Relaxed structures from a DFT study of these cases:
- a 2-atom Mo cluster on bare TiN(111), ending in Ti
- a single Mo adatom on bare TiN(111), ending in Ti
- a 3-atom Mo cluster on bare TiN(111), ending in Ti
- a 4-atom Mo cluster on bare TiN(111), ending in Ti
- a 5-atom Mo cluster on bare TiN(111), ending in Ti
- a 6-atom Mo cluster on bare TiN(111), ending in Ti

They can include metastable forms and reference structures, such as a clean host or a free molecule. Learned potentials proposed many of the starting structures, and made any amorphous part.

A slab (Mo4N36O12Ti48, net moment 2.4 μB), relaxed in RPBE with the first 48 atoms held:
100
Lattice="10.3475 0 0 -5.1737 8.9612 0 0 0 26.7" pbc="T T F"
O 1.725 0 2
O 6.898 0 2
O -0.862 1.494 2
O 4.311 1.494 2
O 1.725 2.987 2
O 6.898 2.987 2
O -0.862 4.481 2
O 4.311 4.481 2
O -3.449 5.974 2
O 1.725 5.974 2
O -0.862 7.468 2
O 4.311 7.468 2
Ti 3.449 0 2.95
Ti 8.623 0 2.95
Ti 0.862 1.494 2.95
Ti 6.036 1.494 2.95
Ti -1.725 2.987 2.95
Ti 3.449 2.987 2.95
Ti 0.862 4.481 2.95
Ti 6.036 4.481 2.95
Ti -1.725 5.974 2.95
Ti 3.449 5.974 2.95
Ti -4.312 7.468 2.95
Ti 0.862 7.468 2.95
N 0 0 4.17
N 5.174 0 4.17
N 2.587 1.494 4.17
N 7.761 1.494 4.17
N 0 2.987 4.17
N 5.174 2.987 4.17
N -2.587 4.481 4.17
N 2.587 4.481 4.17
N 0 5.974 4.17
N 5.174 5.974 4.17
N -2.587 7.468 4.17
N 2.587 7.468 4.17
Ti 1.725 0 5.389
Ti 6.898 0 5.389
Ti -0.862 1.494 5.389
Ti 4.311 1.494 5.389
Ti 1.725 2.987 5.389
Ti 6.898 2.987 5.389
Ti -0.862 4.481 5.389
Ti 4.311 4.481 5.389
Ti -3.449 5.974 5.389
Ti 1.725 5.974 5.389
Ti -0.862 7.468 5.389
Ti 4.311 7.468 5.389
N 0.865 7.468 6.638
N 8.629 0.015 6.651
N 0.855 1.494 6.666
N 6.045 1.504 6.652
N -1.717 3.002 6.668
N 3.457 2.974 6.663
N 0.867 4.473 6.658
N 6.038 4.473 6.666
N -1.733 5.975 6.658
N 3.451 5.962 6.651
N 6.021 7.469 6.661
N -1.734 8.957 6.653
Ti 5.176 0.011 7.876
Ti 10.334 0.006 7.941
Ti 2.573 1.473 7.921
Ti 7.777 1.524 7.929
Ti 0.015 2.995 7.946
Ti 5.183 2.977 7.943
Ti 2.596 4.445 7.919
Ti -2.59 4.497 7.941
Ti -0.002 5.966 7.873
Ti 5.163 5.956 7.92
Ti -2.621 7.459 7.917
Ti 2.607 7.475 7.87
N 6.911 0.017 9.086
N 4.306 1.494 9.147
N 1.728 5.967 9.085
N -0.87 7.465 9.088
N -0.863 1.508 9.201
N 1.731 2.978 9.2
N 6.91 2.992 9.198
N -0.852 4.495 9.16
N 4.321 4.451 9.179
N 6.883 5.975 9.188
N 4.317 7.469 9.153
N -3.479 8.958 9.179
Ti 3.416 5.996 10.239
Ti 0.862 1.506 10.312
Ti -1.718 3.001 10.342
Ti 3.451 2.971 10.313
Ti 6.046 4.479 10.309
Ti -1.642 6.01 10.346
Ti 0.879 7.49 10.26
Ti 6.028 7.464 10.297
Ti -1.675 8.947 10.251
Ti 3.382 8.936 10.35
Ti 6.039 1.416 10.367
Ti 0.857 4.588 10.38
Mo 7.076 0.352 12.504
Mo -0.124 5.872 12.492
Mo 2.068 6.753 12.466
Mo -0.292 8.475 12.478

A slab (Mo4N36O12Ti48, net moment 2 μB), relaxed in r2SCAN+rVV10 with the first 48 atoms held:
100
Lattice="10.3475 0 0 -5.1737 8.9612 0 0 0 26.7" pbc="T T F"
O 1.725 0 2
O 6.898 0 2
O -0.862 1.494 2
O 4.311 1.494 2
O 1.725 2.987 2
O 6.898 2.987 2
O -0.862 4.481 2
O 4.311 4.481 2
O -3.449 5.974 2
O 1.725 5.974 2
O -0.862 7.468 2
O 4.311 7.468 2
Ti 3.449 0 2.95
Ti 8.623 0 2.95
Ti 0.862 1.494 2.95
Ti 6.036 1.494 2.95
Ti -1.725 2.987 2.95
Ti 3.449 2.987 2.95
Ti 0.862 4.481 2.95
Ti 6.036 4.481 2.95
Ti -1.725 5.974 2.95
Ti 3.449 5.974 2.95
Ti -4.312 7.468 2.95
Ti 0.862 7.468 2.95
N 0 0 4.17
N 5.174 0 4.17
N 2.587 1.494 4.17
N 7.761 1.494 4.17
N 0 2.987 4.17
N 5.174 2.987 4.17
N -2.587 4.481 4.17
N 2.587 4.481 4.17
N 0 5.974 4.17
N 5.174 5.974 4.17
N -2.587 7.468 4.17
N 2.587 7.468 4.17
Ti 1.725 0 5.389
Ti 6.898 0 5.389
Ti -0.862 1.494 5.389
Ti 4.311 1.494 5.389
Ti 1.725 2.987 5.389
Ti 6.898 2.987 5.389
Ti -0.862 4.481 5.389
Ti 4.311 4.481 5.389
Ti -3.449 5.974 5.389
Ti 1.725 5.974 5.389
Ti -0.862 7.468 5.389
Ti 4.311 7.468 5.389
N 0.868 1.494 6.616
N 6.023 1.494 6.628
N -1.727 2.992 6.616
N 3.444 2.991 6.632
N 0.869 4.492 6.628
N 6.035 4.475 6.632
N -1.719 5.972 6.632
N 3.455 5.976 6.632
N -4.305 7.457 6.628
N 0.861 7.474 6.632
N -1.729 8.957 6.632
N 3.446 8.956 6.616
Ti 7.749 1.494 7.825
Ti 0.006 2.997 7.825
Ti -5.168 8.951 7.825
Ti 5.15 0.001 7.873
Ti 2.585 1.494 7.874
Ti 5.15 2.987 7.873
Ti -2.586 4.479 7.874
Ti 2.598 4.502 7.873
Ti 0.012 5.995 7.873
Ti 5.186 5.954 7.873
Ti -2.575 7.447 7.873
Ti 2.588 7.469 7.874
N -0.862 1.494 9.024
N 4.299 1.494 9.112
N 1.731 2.994 9.052
N 6.889 2.989 9.052
N -0.86 4.49 9.052
N 4.311 4.481 9.122
N -3.443 5.964 9.112
N 1.731 5.985 9.112
N -0.862 7.468 9.122
N 4.314 7.459 9.052
N -3.443 8.954 9.052
N 1.715 8.959 9.052
Ti 3.421 0.006 10.24
Ti 8.643 0.036 10.24
Ti 0.821 1.494 10.24
Ti 6.094 1.494 10.18
Ti -1.704 2.952 10.24
Ti 3.421 2.982 10.24
Ti 0.833 4.431 10.18
Ti 6.055 4.459 10.24
Ti -1.715 5.947 10.24
Ti 3.458 6.002 10.24
Ti -4.34 7.518 10.18
Ti 0.881 7.49 10.24
Mo -0.017 0.029 12.277
Mo 7.794 1.494 12.277
Mo -0.017 2.959 12.277
Mo -0.862 1.494 13.821

A slab (Mo4N36O12Ti48, net moment 1.3 μB), relaxed in RPBE with the first 48 atoms held:
100
Lattice="10.3475 0 0 -5.1737 8.9612 0 0 0 26.7" pbc="T T F"
O 1.725 0 2
O 6.898 0 2
O -0.862 1.494 2
O 4.311 1.494 2
O 1.725 2.987 2
O 6.898 2.987 2
O -0.862 4.481 2
O 4.311 4.481 2
O -3.449 5.974 2
O 1.725 5.974 2
O -0.862 7.468 2
O 4.311 7.468 2
Ti 3.449 0 2.95
Ti 8.623 0 2.95
Ti 0.862 1.494 2.95
Ti 6.036 1.494 2.95
Ti -1.725 2.987 2.95
Ti 3.449 2.987 2.95
Ti 0.862 4.481 2.95
Ti 6.036 4.481 2.95
Ti -1.725 5.974 2.95
Ti 3.449 5.974 2.95
Ti -4.312 7.468 2.95
Ti 0.862 7.468 2.95
N 0 0 4.17
N 5.174 0 4.17
N 2.587 1.494 4.17
N 7.761 1.494 4.17
N 0 2.987 4.17
N 5.174 2.987 4.17
N -2.587 4.481 4.17
N 2.587 4.481 4.17
N 0 5.974 4.17
N 5.174 5.974 4.17
N -2.587 7.468 4.17
N 2.587 7.468 4.17
Ti 1.725 0 5.389
Ti 6.898 0 5.389
Ti -0.862 1.494 5.389
Ti 4.311 1.494 5.389
Ti 1.725 2.987 5.389
Ti 6.898 2.987 5.389
Ti -0.862 4.481 5.389
Ti 4.311 4.481 5.389
Ti -3.449 5.974 5.389
Ti 1.725 5.974 5.389
Ti -0.862 7.468 5.389
Ti 4.311 7.468 5.389
N 0.867 1.494 6.651
N 6.024 1.494 6.662
N -1.727 2.991 6.651
N 3.444 2.991 6.665
N 0.869 4.491 6.662
N 6.035 4.474 6.664
N -1.719 5.972 6.664
N 3.455 5.977 6.665
N -4.305 7.457 6.662
N 0.861 7.474 6.664
N -1.729 8.957 6.664
N 3.447 8.957 6.651
Ti 5.147 -0.001 7.926
Ti 2.586 1.494 7.927
Ti 7.751 1.494 7.883
Ti 0.005 2.996 7.883
Ti 5.147 2.988 7.926
Ti -2.587 4.48 7.927
Ti 2.601 4.503 7.926
Ti 0.012 5.998 7.926
Ti 5.186 5.951 7.926
Ti -2.573 7.445 7.926
Ti 2.587 7.468 7.927
Ti -5.169 8.952 7.883
N -0.862 1.494 9.111
N 1.731 2.993 9.13
N 6.89 2.99 9.13
N -0.861 4.489 9.13
N 4.313 7.459 9.13
N -3.443 8.956 9.13
N 1.716 8.959 9.13
N 4.295 1.494 9.194
N 4.311 4.481 9.208
N -3.441 5.96 9.194
N 1.732 5.988 9.194
N -0.862 7.468 9.208
Ti 3.418 0.005 10.328
Ti 8.643 0.034 10.343
Ti 0.823 1.494 10.343
Ti 6.091 1.494 10.264
Ti -1.705 2.953 10.343
Ti 3.418 2.983 10.328
Ti 0.835 4.434 10.264
Ti 6.056 4.456 10.328
Ti -1.713 5.945 10.328
Ti 3.461 6.004 10.328
Ti -4.339 7.515 10.264
Ti 0.882 7.493 10.328
Mo -0.012 0.021 12.42
Mo 7.785 1.494 12.42
Mo -0.012 2.966 12.42
Mo -0.862 1.494 13.993

A slab (Mo5N36O12Ti48), relaxed in PBEsol with the first 48 atoms held:
101
Lattice="10.3475 0 0 -5.1737 8.9612 0 0 0 26.7" pbc="T T F"
O 1.725 0 2
O 6.898 0 2
O -0.862 1.494 2
O 4.311 1.494 2
O 1.725 2.987 2
O 6.898 2.987 2
O -0.862 4.481 2
O 4.311 4.481 2
O -3.449 5.974 2
O 1.725 5.974 2
O -0.862 7.468 2
O 4.311 7.468 2
Ti 3.449 0 2.95
Ti 8.623 0 2.95
Ti 0.862 1.494 2.95
Ti 6.036 1.494 2.95
Ti -1.725 2.987 2.95
Ti 3.449 2.987 2.95
Ti 0.862 4.481 2.95
Ti 6.036 4.481 2.95
Ti -1.725 5.974 2.95
Ti 3.449 5.974 2.95
Ti -4.312 7.468 2.95
Ti 0.862 7.468 2.95
N 0 0 4.17
N 5.174 0 4.17
N 2.587 1.494 4.17
N 7.761 1.494 4.17
N 0 2.987 4.17
N 5.174 2.987 4.17
N -2.587 4.481 4.17
N 2.587 4.481 4.17
N 0 5.974 4.17
N 5.174 5.974 4.17
N -2.587 7.468 4.17
N 2.587 7.468 4.17
Ti 1.725 0 5.389
Ti 6.898 0 5.389
Ti -0.862 1.494 5.389
Ti 4.311 1.494 5.389
Ti 1.725 2.987 5.389
Ti 6.898 2.987 5.389
Ti -0.862 4.481 5.389
Ti 4.311 4.481 5.389
Ti -3.449 5.974 5.389
Ti 1.725 5.974 5.389
Ti -0.862 7.468 5.389
Ti 4.311 7.468 5.389
N 3.439 0.008 6.607
N 8.625 0.01 6.606
N 0.861 1.494 6.619
N 6.042 1.509 6.608
N -1.71 2.997 6.616
N 3.458 2.985 6.623
N 0.876 4.477 6.617
N 6.041 4.48 6.617
N -1.729 5.972 6.603
N 3.447 5.963 6.612
N 0.86 7.475 6.596
N 6.017 7.468 6.611
Ti 5.157 0.025 7.799
Ti 10.331 0.008 7.85
Ti 7.775 1.521 7.837
Ti -2.582 4.478 7.848
Ti 0.003 5.967 7.803
Ti 5.159 5.953 7.846
Ti -2.617 7.476 7.798
Ti 2.589 7.464 7.799
Ti 2.583 1.496 7.852
Ti 0.026 2.991 7.86
Ti 5.19 2.995 7.86
Ti 2.599 4.458 7.86
N 6.908 0.028 8.983
N 1.716 5.973 9.034
N 6.881 5.98 9.035
N -0.862 7.478 8.997
N 4.316 7.457 9.04
N 1.707 0.001 9.061
N -0.849 1.512 9.082
N 4.3 1.499 9.064
N 1.732 2.981 9.121
N 6.913 3 9.099
N -0.838 4.462 9.06
N 4.323 4.465 9.114
Ti -1.712 6.021 10.117
Ti 0.914 7.524 10.146
Ti 6.04 1.443 10.167
Ti 0.864 1.477 10.18
Ti 3.459 2.97 10.172
Ti 8.625 2.979 10.184
Ti 6.056 4.516 10.183
Ti 0.835 4.559 10.189
Ti 3.415 6.048 10.157
Ti -4.268 7.459 10.18
Ti -1.709 8.893 10.173
Ti 3.419 8.941 10.173
Mo -2.357 7.199 12.194
Mo 7.317 0.587 12.256
Mo 2.494 7.305 12.323
Mo -0.032 6.33 12.365
Mo -0.188 8.639 12.428

A slab (Mo5N36O12Ti48), relaxed in PBEsol with the first 48 atoms held:
101
Lattice="10.3475 0 0 -5.1737 8.9612 0 0 0 26.7" pbc="T T F"
O 1.725 0 2
O 6.898 0 2
O -0.862 1.494 2
O 4.311 1.494 2
O 1.725 2.987 2
O 6.898 2.987 2
O -0.862 4.481 2
O 4.311 4.481 2
O -3.449 5.974 2
O 1.725 5.974 2
O -0.862 7.468 2
O 4.311 7.468 2
Ti 3.449 0 2.95
Ti 8.623 0 2.95
Ti 0.862 1.494 2.95
Ti 6.036 1.494 2.95
Ti -1.725 2.987 2.95
Ti 3.449 2.987 2.95
Ti 0.862 4.481 2.95
Ti 6.036 4.481 2.95
Ti -1.725 5.974 2.95
Ti 3.449 5.974 2.95
Ti -4.312 7.468 2.95
Ti 0.862 7.468 2.95
N 0 0 4.17
N 5.174 0 4.17
N 2.587 1.494 4.17
N 7.761 1.494 4.17
N 0 2.987 4.17
N 5.174 2.987 4.17
N -2.587 4.481 4.17
N 2.587 4.481 4.17
N 0 5.974 4.17
N 5.174 5.974 4.17
N -2.587 7.468 4.17
N 2.587 7.468 4.17
Ti 1.725 0 5.389
Ti 6.898 0 5.389
Ti -0.862 1.494 5.389
Ti 4.311 1.494 5.389
Ti 1.725 2.987 5.389
Ti 6.898 2.987 5.389
Ti -0.862 4.481 5.389
Ti 4.311 4.481 5.389
Ti -3.449 5.974 5.389
Ti 1.725 5.974 5.389
Ti -0.862 7.468 5.389
Ti 4.311 7.468 5.389
N 0.87 1.479 6.609
N 6.03 1.497 6.614
N 3.439 2.986 6.615
N 8.622 2.986 6.594
N 0.87 4.492 6.604
N 6.019 4.48 6.609
N -1.718 5.987 6.604
N 3.441 5.983 6.619
N -4.307 7.459 6.615
N 0.873 7.486 6.622
N -1.713 8.958 6.619
N 3.455 8.958 6.614
Ti 2.6 1.469 7.845
Ti 7.757 1.487 7.826
Ti 0.015 2.983 7.779
Ti 5.143 2.977 7.843
Ti 7.75 4.491 7.778
Ti 0.012 5.995 7.836
Ti 5.146 5.973 7.845
Ti 5.181 8.929 7.843
Ti 5.182 0.026 7.868
Ti 2.584 4.487 7.854
Ti -2.58 7.468 7.854
Ti 2.605 7.488 7.868
N 9.487 1.488 8.999
N 1.736 2.985 9.022
N 6.893 2.986 8.999
N -0.843 4.514 8.982
N 6.891 5.983 9.022
N 6.908 0.016 9.1
N 4.311 1.491 9.126
N 4.281 4.481 9.093
N 1.723 5.981 9.068
N -0.856 7.47 9.068
N 4.309 7.466 9.126
N -3.434 8.935 9.093
Ti 0.849 1.534 10.103
Ti -1.706 3.021 10.105
Ti 6.078 4.49 10.103
Ti 8.628 0.103 10.215
Ti 6.122 1.55 10.216
Ti 3.426 2.98 10.168
Ti 0.803 4.437 10.203
Ti -1.733 5.9 10.203
Ti 3.424 5.974 10.18
Ti 0.845 7.437 10.171
Ti 6.041 7.444 10.168
Ti -1.712 8.94 10.18
Mo 8.094 2.066 12.258
Mo 0.135 2.712 12.277
Mo 7.454 4.458 12.275
Mo -0.226 5.584 12.29
Mo -1.061 4.135 13.775

A slab (Mo5N36O12Ti48), relaxed in PBEsol with the first 48 atoms held:
101
Lattice="10.3475 0 0 -5.1737 8.9612 0 0 0 26.7" pbc="T T F"
O 1.725 0 2
O 6.898 0 2
O -0.862 1.494 2
O 4.311 1.494 2
O 1.725 2.987 2
O 6.898 2.987 2
O -0.862 4.481 2
O 4.311 4.481 2
O -3.449 5.974 2
O 1.725 5.974 2
O -0.862 7.468 2
O 4.311 7.468 2
Ti 3.449 0 2.95
Ti 8.623 0 2.95
Ti 0.862 1.494 2.95
Ti 6.036 1.494 2.95
Ti -1.725 2.987 2.95
Ti 3.449 2.987 2.95
Ti 0.862 4.481 2.95
Ti 6.036 4.481 2.95
Ti -1.725 5.974 2.95
Ti 3.449 5.974 2.95
Ti -4.312 7.468 2.95
Ti 0.862 7.468 2.95
N 0 0 4.17
N 5.174 0 4.17
N 2.587 1.494 4.17
N 7.761 1.494 4.17
N 0 2.987 4.17
N 5.174 2.987 4.17
N -2.587 4.481 4.17
N 2.587 4.481 4.17
N 0 5.974 4.17
N 5.174 5.974 4.17
N -2.587 7.468 4.17
N 2.587 7.468 4.17
Ti 1.725 0 5.389
Ti 6.898 0 5.389
Ti -0.862 1.494 5.389
Ti 4.311 1.494 5.389
Ti 1.725 2.987 5.389
Ti 6.898 2.987 5.389
Ti -0.862 4.481 5.389
Ti 4.311 4.481 5.389
Ti -3.449 5.974 5.389
Ti 1.725 5.974 5.389
Ti -0.862 7.468 5.389
Ti 4.311 7.468 5.389
N 3.433 0.005 6.61
N 0.853 1.5 6.614
N 6.035 1.499 6.597
N -1.718 3.005 6.61
N 3.444 2.987 6.615
N 0.874 4.487 6.618
N 6.042 4.487 6.615
N -1.722 5.987 6.613
N 3.46 5.96 6.621
N 0.866 7.461 6.604
N 6.027 7.464 6.618
N 3.457 8.955 6.604
Ti 2.555 1.506 7.844
Ti 7.773 1.499 7.782
Ti 0.014 3.014 7.84
Ti 5.17 2.995 7.83
Ti -2.581 4.515 7.843
Ti 2.6 7.449 7.829
Ti -2.616 7.471 7.841
Ti -0.011 8.953 7.784
Ti 2.594 4.456 7.864
Ti 0.004 5.976 7.851
Ti 5.193 5.956 7.866
Ti 5.171 8.96 7.853
N -0.852 1.503 9.02
N 4.304 1.501 9
N 6.901 2.999 9.001
N -0.872 7.467 9.02
N 1.745 8.932 8.98
N 1.695 0.007 9.091
N 1.723 2.997 9.121
N -0.849 4.511 9.089
N 4.322 4.471 9.1
N -3.451 5.982 9.123
N 1.73 5.977 9.059
N 4.312 7.468 9.059
Ti 3.49 0.006 10.104
Ti 6.057 1.467 10.112
Ti 8.611 2.959 10.099
Ti 8.567 0.046 10.195
Ti 0.838 1.515 10.166
Ti 3.529 2.946 10.212
Ti 6.044 4.395 10.214
Ti 0.875 4.515 10.174
Ti -1.718 6.014 10.164
Ti 3.429 6.02 10.164
Ti 0.86 7.544 10.194
Ti 6.009 7.48 10.175
Mo 7.911 1.726 12.283
Mo 5.529 2.356 12.28
Mo 2.401 7.806 12.272
Mo -0.265 8.94 12.289
Mo 6.746 0.278 13.779

A slab (Mo5N36O12Ti48), relaxed in PBEsol with the first 48 atoms held:
101
Lattice="10.3475 0 0 -5.1737 8.9612 0 0 0 26.7" pbc="T T F"
O 1.725 0 2
O 6.898 0 2
O -0.862 1.494 2
O 4.311 1.494 2
O 1.725 2.987 2
O 6.898 2.987 2
O -0.862 4.481 2
O 4.311 4.481 2
O -3.449 5.974 2
O 1.725 5.974 2
O -0.862 7.468 2
O 4.311 7.468 2
Ti 3.449 0 2.95
Ti 8.623 0 2.95
Ti 0.862 1.494 2.95
Ti 6.036 1.494 2.95
Ti -1.725 2.987 2.95
Ti 3.449 2.987 2.95
Ti 0.862 4.481 2.95
Ti 6.036 4.481 2.95
Ti -1.725 5.974 2.95
Ti 3.449 5.974 2.95
Ti -4.312 7.468 2.95
Ti 0.862 7.468 2.95
N 0 0 4.17
N 5.174 0 4.17
N 2.587 1.494 4.17
N 7.761 1.494 4.17
N 0 2.987 4.17
N 5.174 2.987 4.17
N -2.587 4.481 4.17
N 2.587 4.481 4.17
N 0 5.974 4.17
N 5.174 5.974 4.17
N -2.587 7.468 4.17
N 2.587 7.468 4.17
Ti 1.725 0 5.389
Ti 6.898 0 5.389
Ti -0.862 1.494 5.389
Ti 4.311 1.494 5.389
Ti 1.725 2.987 5.389
Ti 6.898 2.987 5.389
Ti -0.862 4.481 5.389
Ti 4.311 4.481 5.389
Ti -3.449 5.974 5.389
Ti 1.725 5.974 5.389
Ti -0.862 7.468 5.389
Ti 4.311 7.468 5.389
N 3.458 0.011 6.622
N 0.88 1.485 6.62
N 6.045 1.498 6.615
N -1.714 2.976 6.604
N 3.444 2.987 6.619
N 0.857 4.473 6.61
N 6.024 4.472 6.599
N -1.732 5.98 6.598
N 3.429 5.972 6.609
N -4.314 7.477 6.605
N 0.858 7.478 6.611
N 3.461 8.954 6.614
Ti 7.785 1.475 7.836
Ti 5.165 2.974 7.842
Ti 2.551 4.47 7.85
Ti 7.75 4.463 7.778
Ti -0.008 5.977 7.795
Ti 5.149 5.975 7.789
Ti -2.593 7.492 7.828
Ti 2.575 7.478 7.844
Ti 0.019 0.002 7.854
Ti 5.188 0.036 7.858
Ti 2.606 1.492 7.874
Ti 0.02 2.959 7.855
N 6.889 2.982 9.001
N -0.852 4.468 8.987
N 4.288 4.474 9.029
N -3.453 5.985 8.973
N -0.873 7.473 9.018
N 4.307 7.467 9.041
N 1.747 0.008 9.106
N 6.917 0.022 9.093
N -0.845 1.476 9.093
N 4.316 1.497 9.127
N 1.733 2.984 9.107
N 1.712 5.974 9.054
Ti -1.74 3.038 10.131
Ti 0.829 7.424 10.116
Ti 0.863 1.51 10.179
Ti 6.069 1.546 10.166
Ti 3.468 3.016 10.181
Ti 0.802 4.532 10.204
Ti 6.047 4.559 10.151
Ti -1.729 5.923 10.167
Ti 3.512 5.979 10.175
Ti 6.032 7.403 10.18
Ti -1.713 8.893 10.206
Ti 3.456 8.946 10.167
Mo 5.089 6.065 12.191
Mo -0.138 6.329 12.208
Mo 7.186 3.925 12.265
Mo -0.779 4.196 12.447
Mo -2.951 6.311 12.367

A slab (Mo5N36O12Ti48), relaxed in PBEsol with the first 48 atoms held:
101
Lattice="10.3475 0 0 -5.1737 8.9612 0 0 0 26.7" pbc="T T F"
O 1.725 0 2
O 6.898 0 2
O -0.862 1.494 2
O 4.311 1.494 2
O 1.725 2.987 2
O 6.898 2.987 2
O -0.862 4.481 2
O 4.311 4.481 2
O -3.449 5.974 2
O 1.725 5.974 2
O -0.862 7.468 2
O 4.311 7.468 2
Ti 3.449 0 2.95
Ti 8.623 0 2.95
Ti 0.862 1.494 2.95
Ti 6.036 1.494 2.95
Ti -1.725 2.987 2.95
Ti 3.449 2.987 2.95
Ti 0.862 4.481 2.95
Ti 6.036 4.481 2.95
Ti -1.725 5.974 2.95
Ti 3.449 5.974 2.95
Ti -4.312 7.468 2.95
Ti 0.862 7.468 2.95
N 0 0 4.17
N 5.174 0 4.17
N 2.587 1.494 4.17
N 7.761 1.494 4.17
N 0 2.987 4.17
N 5.174 2.987 4.17
N -2.587 4.481 4.17
N 2.587 4.481 4.17
N 0 5.974 4.17
N 5.174 5.974 4.17
N -2.587 7.468 4.17
N 2.587 7.468 4.17
Ti 1.725 0 5.389
Ti 6.898 0 5.389
Ti -0.862 1.494 5.389
Ti 4.311 1.494 5.389
Ti 1.725 2.987 5.389
Ti 6.898 2.987 5.389
Ti -0.862 4.481 5.389
Ti 4.311 4.481 5.389
Ti -3.449 5.974 5.389
Ti 1.725 5.974 5.389
Ti -0.862 7.468 5.389
Ti 4.311 7.468 5.389
N 8.616 0.004 6.617
N 0.856 1.485 6.608
N 6.032 1.5 6.605
N 3.45 2.989 6.603
N 8.61 2.995 6.611
N 0.869 4.481 6.605
N 6.033 4.495 6.618
N -1.718 5.971 6.617
N 3.463 5.979 6.618
N 0.876 7.461 6.611
N 6.035 7.466 6.62
N -1.729 8.952 6.608
Ti 2.575 1.474 7.801
Ti 7.735 1.505 7.833
Ti -0.017 2.983 7.802
Ti 5.171 3.007 7.835
Ti 2.605 4.488 7.835
Ti 0.023 5.958 7.833
Ti -2.588 7.445 7.841
Ti 0.005 8.944 7.802
Ti 5.154 8.949 7.841
Ti 7.75 4.495 7.858
Ti 5.184 5.993 7.879
Ti 2.604 7.465 7.858
N 4.323 1.489 8.983
N 9.482 1.485 9.037
N 1.715 2.995 8.983
N -0.878 4.485 9.045
N -0.868 7.461 9.036
N -3.459 8.944 9.034
N 1.736 8.95 9.045
N 6.888 3.002 9.073
N 4.319 4.493 9.08
N -3.441 5.983 9.123
N 1.742 5.973 9.073
N 4.315 7.48 9.123
Ti 8.626 0.03 10.183
Ti 3.491 0.074 10.199
Ti 6.008 1.46 10.158
Ti 0.905 1.568 10.199
Ti -1.665 2.979 10.151
Ti 3.432 2.958 10.164
Ti 0.847 4.439 10.158
Ti 6.026 4.445 10.174
Ti 3.424 5.948 10.174
Ti -1.701 5.992 10.183
Ti -4.279 7.523 10.176
Ti 0.825 7.516 10.151
Mo -0.09 2.857 12.24
Mo -0.068 8.817 12.24
Mo 4.663 2.051 12.34
Mo 2.032 3.57 12.34
Mo 2.413 1.192 12.373

A slab (Mo5N36O12Ti48), relaxed in PBEsol with the first 48 atoms held:
101
Lattice="10.3475 0 0 -5.1737 8.9612 0 0 0 26.7" pbc="T T F"
O 1.725 0 2
O 6.898 0 2
O -0.862 1.494 2
O 4.311 1.494 2
O 1.725 2.987 2
O 6.898 2.987 2
O -0.862 4.481 2
O 4.311 4.481 2
O -3.449 5.974 2
O 1.725 5.974 2
O -0.862 7.468 2
O 4.311 7.468 2
Ti 3.449 0 2.95
Ti 8.623 0 2.95
Ti 0.862 1.494 2.95
Ti 6.036 1.494 2.95
Ti -1.725 2.987 2.95
Ti 3.449 2.987 2.95
Ti 0.862 4.481 2.95
Ti 6.036 4.481 2.95
Ti -1.725 5.974 2.95
Ti 3.449 5.974 2.95
Ti -4.312 7.468 2.95
Ti 0.862 7.468 2.95
N 0 0 4.17
N 5.174 0 4.17
N 2.587 1.494 4.17
N 7.761 1.494 4.17
N 0 2.987 4.17
N 5.174 2.987 4.17
N -2.587 4.481 4.17
N 2.587 4.481 4.17
N 0 5.974 4.17
N 5.174 5.974 4.17
N -2.587 7.468 4.17
N 2.587 7.468 4.17
Ti 1.725 0 5.389
Ti 6.898 0 5.389
Ti -0.862 1.494 5.389
Ti 4.311 1.494 5.389
Ti 1.725 2.987 5.389
Ti 6.898 2.987 5.389
Ti -0.862 4.481 5.389
Ti 4.311 4.481 5.389
Ti -3.449 5.974 5.389
Ti 1.725 5.974 5.389
Ti -0.862 7.468 5.389
Ti 4.311 7.468 5.389
N 8.63 0.008 6.605
N 0.853 1.5 6.619
N 6.039 1.504 6.605
N -1.715 3.003 6.622
N 3.452 2.975 6.614
N 0.868 4.476 6.614
N 6.046 4.475 6.619
N -1.732 5.976 6.614
N 3.456 5.958 6.609
N 0.86 7.464 6.595
N 6.024 7.464 6.614
N -1.743 8.959 6.609
Ti 5.163 0.01 7.779
Ti 2.557 1.491 7.845
Ti 7.771 1.512 7.834
Ti 2.593 4.449 7.843
Ti 5.186 5.947 7.845
Ti -0.006 5.965 7.828
Ti -2.618 7.457 7.843
Ti 2.6 7.464 7.779
Ti -0.003 0.004 7.854
Ti 0.02 3.006 7.866
Ti 5.178 2.987 7.853
Ti -2.581 4.506 7.866
N 6.917 0.032 8.979
N 4.303 1.498 9.02
N 1.724 5.966 8.996
N -0.869 7.463 8.996
N 4.32 7.463 9.019
N 9.483 1.496 9.062
N 1.721 2.982 9.124
N 6.902 2.986 9.062
N -0.854 4.495 9.096
N 4.324 4.452 9.091
N 6.896 5.968 9.124
N -3.481 8.958 9.091
Ti 3.487 0.001 10.102
Ti 3.43 6.01 10.103
Ti 0.88 7.499 10.102
Ti 6.026 1.418 10.199
Ti 0.832 1.486 10.178
Ti 3.452 2.955 10.165
Ti 8.603 2.952 10.161
Ti 6.045 4.449 10.178
Ti 0.865 4.575 10.213
Ti -1.645 6.022 10.212
Ti 6.007 7.454 10.165
Ti 3.387 8.913 10.2
Mo 7.552 1.129 12.288
Mo 0.345 6.573 12.26
Mo 2.728 7.214 12.276
Mo -0.288 8.954 12.282
Mo 1.552 8.65 13.777
